Relaxed point defects in InP (P63mc)

Each is one defect in a periodic cell, named by the atoms that it adds and removes. Nearby atoms may have rearranged, and its site needn't be the most stable one. Unless it was free, the lattice is the bulk crystal's, which may come from another functional.

Be in place of one In atom (BeIn23P24, charge -1), loosely relaxed in r2SCAN:
48
Lattice="8.3403 0 -6.8422 -4.1702 7.2229 -6.8422 4.1702 7.2229 6.8422" pbc="T T T"
In 4.186 4.825 -10.276
In 6.21 8.471 -10.324
P 4.149 4.797 -7.703
P 2.043 8.433 -7.727
P 6.234 8.388 -7.73
In 6.299 5.931 -6.884
In 8.32 9.609 -6.851
In 4.249 2.375 -6.839
Be 8.319 2.398 -6.836
In 2.062 6.011 -6.85
In -2.138 6.102 -6.838
In 4.151 9.621 -6.843
P 8.355 2.415 -4.564
P 4.169 2.402 -4.254
P -2.049 6.023 -4.256
P 2.076 6.015 -4.27
P 6.276 6.022 -4.302
P 0.01 9.635 -4.297
P 4.187 9.644 -4.27
P 8.38 9.627 -4.272
P 6.271 13.26 -4.298
In 6.336 1.253 -3.48
In 8.36 4.752 -3.483
In 4.189 4.827 -3.432
In 2.092 8.428 -3.426
In 6.288 8.427 -3.43
In 4.187 12.068 -3.424
In 2.068 1.235 -3.324
In 0.015 4.782 -3.329
P 4.153 4.812 -0.858
P 8.355 4.819 -0.89
P 2.058 8.37 -0.859
P 6.286 8.431 -0.861
P -0.009 12.026 -0.859
P 4.118 12.057 -0.857
P 1.817 1.335 -0.756
P -0.01 4.519 -0.761
P 10.661 8.566 -0.756
In 4.059 2.377 -0.036
In 2.005 5.929 0.005
In 6.25 6.011 -0.009
In 10.441 6.096 -0.039
In 4.155 9.616 -0.021
P 4.188 9.639 2.536
P 2.094 6.048 2.586
P 6.267 6.057 2.57
In 4.187 4.82 3.408
In 2.143 8.455 3.513

Be in place of one In atom (BeIn23P24, charge +1), loosely relaxed in r2SCAN:
48
Lattice="8.3403 0 -6.8422 -4.1702 7.2229 -6.8422 4.1702 7.2229 6.8422" pbc="T T T"
In 6.183 8.466 -10.316
P 2.136 8.43 -7.778
P 4.146 4.838 -7.701
P 6.244 8.388 -7.728
In 6.389 13.23 -6.866
In 2.033 6.038 -6.824
In 6.294 5.965 -6.845
In 8.346 9.505 -6.791
In 4.226 9.676 -6.834
Be 8.336 2.662 -6.664
In 0.324 9.814 -6.742
In 3.748 2.618 -6.618
P 8.368 2.505 -4.491
P 2.081 6.023 -4.265
P 6.278 6.037 -4.282
P 0.012 9.606 -4.272
P 4.194 9.673 -4.27
P 6.292 13.262 -4.299
P -2.066 6.037 -4.245
P 8.434 9.595 -4.211
P 4.121 2.385 -4.142
In 6.371 1.251 -3.539
In 6.295 8.448 -3.462
In 8.366 4.826 -3.422
In 4.197 4.858 -3.437
In 2.126 8.422 -3.426
In 0.012 12.025 -3.416
In 8.359 12.028 -3.442
In 4.19 12.1 -3.439
In 0.011 4.824 -3.324
P 1.14 1.109 -0.877
P 4.153 4.858 -0.871
P 8.376 4.888 -0.854
P 2.068 8.345 -0.873
P 11.385 8.331 -0.908
P 6.196 8.409 -0.897
P 0 11.853 -0.862
P 4.095 12.134 -0.882
P -0.017 4.612 -0.759
In 4.089 9.683 -0.088
In 2.006 5.948 0.041
In 6.266 6.03 0.034
In 1.936 13.226 0.03
P 4.201 9.734 2.444
P 2.115 6.04 2.596
P 6.246 6.044 2.582
In 2.265 8.452 3.443
In 6.104 8.434 3.481
